Relaxed point defects in K2PdAs2 (Cmcm)

Each is one defect in a periodic cell, named by the atoms that it adds and removes. Nearby atoms may have rearranged, and its site needn't be the most stable one. Unless it was free, the lattice is the bulk crystal's, which may come from another functional.

One interstitial H atom (As20HK20Pd10, charge +1), loosely relaxed in r2SCAN:
51
Lattice="3.258 7.2079 -6.0028 3.258 -7.2079 -6.0028 -13.0322 0 -6.0028" pbc="T T T"
Pd -6.54 0.072 -14.977
As -7.672 -1.61 -13.531
As -1.179 -1.576 -13.478
As -5.27 -1.545 -13.517
K -3.201 1.227 -13.444
K -6.517 2.992 -13.355
Pd -6.51 0.01 -11.996
Pd 0.048 0.029 -11.985
H -7.993 -6.537 -11.668
As 5.236 1.52 -10.565
As -4.473 -5.6 -10.51
K -0.025 -2.966 -10.513
K -6.416 -2.918 -10.517
K -9.721 -1.202 -10.531
K 3.164 -1.218 -10.472
K -3.211 -1.14 -10.486
As -7.698 1.628 -10.487
As -5.289 1.604 -10.48
As -1.168 1.634 -10.477
As 1.24 1.632 -10.461
K -9.772 4.243 -10.473
K -3.221 4.242 -10.483
As -8.686 -5.376 -10.353
K -6.423 6.018 -10.428
Pd -3.252 -7.189 -8.996
Pd -6.5 -0.001 -8.994
Pd 0.015 0.007 -8.986
K -9.609 1.19 -7.653
K -0.077 -5.943 -7.531
K -3.255 -4.227 -7.491
K 3.286 -4.211 -7.53
As -11.86 -1.662 -7.537
As -7.705 -1.639 -7.509
As -5.297 -1.609 -7.498
As -1.216 -1.597 -7.503
As 1.191 -1.632 -7.487
K 3.249 1.12 -7.471
K -3.242 1.184 -7.497
K -6.466 2.994 -7.475
K 0.042 2.995 -7.483
As -2.028 5.62 -7.499
As 2.065 5.766 -7.345
Pd -6.512 -0.008 -6.001
Pd -0.008 0.004 -5.993
Pd -12.733 0.074 -5.979
K -0.006 -2.953 -4.546
K -3.272 -1.136 -4.501
As -5.323 1.62 -4.51
As -1.165 1.646 -4.483
As 1.241 1.574 -4.495
Pd -0.016 0.004 -2.983

One interstitial H atom (As20HK20Pd10, charge -1), loosely relaxed in r2SCAN:
51
Lattice="3.258 7.2079 -6.0028 3.258 -7.2079 -6.0028 -13.0322 0 -6.0028" pbc="T T T"
Pd -6.551 0.084 -15.034
K -3.248 1.13 -13.593
K -6.484 2.985 -13.634
As -5.348 -1.577 -13.533
As -1.187 -1.626 -13.506
As -7.757 -1.55 -13.508
Pd -6.52 0.049 -12.017
Pd 0.016 -0.001 -12.001
As -8.172 -5.864 -10.501
As -4.393 -5.572 -10.499
K -6.565 -3.01 -10.535
K -0.037 -2.953 -10.488
K 3.222 -1.311 -10.49
K -3.343 -1.167 -10.534
K -9.784 -1.132 -10.496
H 3.636 1.173 -10.487
As -1.32 1.537 -10.512
As -7.732 1.645 -10.497
As 5.196 1.641 -10.488
As -5.324 1.683 -10.522
As 1.108 1.666 -10.493
K -9.774 4.312 -10.497
K -3.195 4.253 -10.528
K -6.405 5.86 -10.511
Pd -6.484 0.032 -9.017
Pd -0.009 0.007 -8.995
K 3.253 1.2 -7.562
K -3.255 -4.24 -7.497
As -11.861 -1.566 -7.456
As -7.697 -1.58 -7.521
As -5.286 -1.605 -7.528
As -1.212 -1.597 -7.476
As 1.2 -1.594 -7.479
K -3.258 1.178 -7.503
K -6.528 2.981 -7.484
K 0.01 2.974 -7.501
As -2.032 5.587 -7.496
As 2.02 5.642 -7.488
K 0.005 -6.011 -7.419
K -9.762 1.137 -7.417
K 3.308 -4.231 -7.347
Pd -6.479 0.017 -6.007
Pd 0.003 0.031 -5.979
Pd 3.218 -7.132 -5.95
K -0.028 -2.95 -4.461
K -3.215 -1.128 -4.474
As -5.211 1.574 -4.483
As 1.238 1.635 -4.476
As -1.169 1.688 -4.478
Pd -6.496 0.001 -2.995
Pd -0.002 0.054 -2.968

One interstitial H atom (As20HK20Pd10, atomic moments summing to 0.5 μB), relaxed in r2SCAN:
51
Lattice="3.258 7.2079 -6.0028 3.258 -7.2079 -6.0028 -13.0322 0 -6.0028" pbc="T T T"
Pd -6.532 0.072 -14.976
As -7.685 -1.604 -13.516
As -5.278 -1.571 -13.513
As -1.194 -1.593 -13.493
K -3.208 1.208 -13.471
K -6.542 2.997 -13.428
Pd -9.612 -7.127 -11.993
Pd -6.5 0.019 -11.999
Pd 0.031 0.018 -11.994
H -8.045 -6.532 -11.594
As -4.438 -5.559 -10.499
K -0.014 -2.963 -10.502
K -6.441 -2.923 -10.519
K -9.759 -1.21 -10.512
K 3.226 -1.212 -10.517
K -3.238 -1.138 -10.493
As -7.706 1.628 -10.49
As -5.294 1.626 -10.487
As -1.191 1.622 -10.487
As 1.23 1.623 -10.48
As 5.197 1.553 -10.497
K -3.222 4.248 -10.491
K -9.772 4.28 -10.518
K -6.443 6.041 -10.454
As -8.577 -5.439 -10.353
Pd -3.254 -7.187 -8.994
Pd -6.496 0.009 -8.996
Pd 0.014 0.01 -8.99
K -9.668 1.181 -7.596
K 0.002 -6.012 -7.468
K -3.231 -4.226 -7.487
K 3.274 -4.215 -7.48
As -11.83 -1.65 -7.54
As -7.712 -1.618 -7.509
As -5.301 -1.607 -7.492
As -1.21 -1.588 -7.489
As 1.199 -1.614 -7.486
K -3.234 1.187 -7.485
K 3.264 1.154 -7.514
K -6.477 2.988 -7.477
K 0.036 2.989 -7.49
As -2.039 5.606 -7.503
As 2.044 5.656 -7.487
Pd -6.516 0.007 -5.996
Pd 0.006 0.018 -5.987
K 0.008 -2.967 -4.49
K -3.221 -1.138 -4.476
As -5.272 1.594 -4.497
As 1.26 1.604 -4.497
As -1.153 1.668 -4.48
Pd 0.021 0.034 -2.98
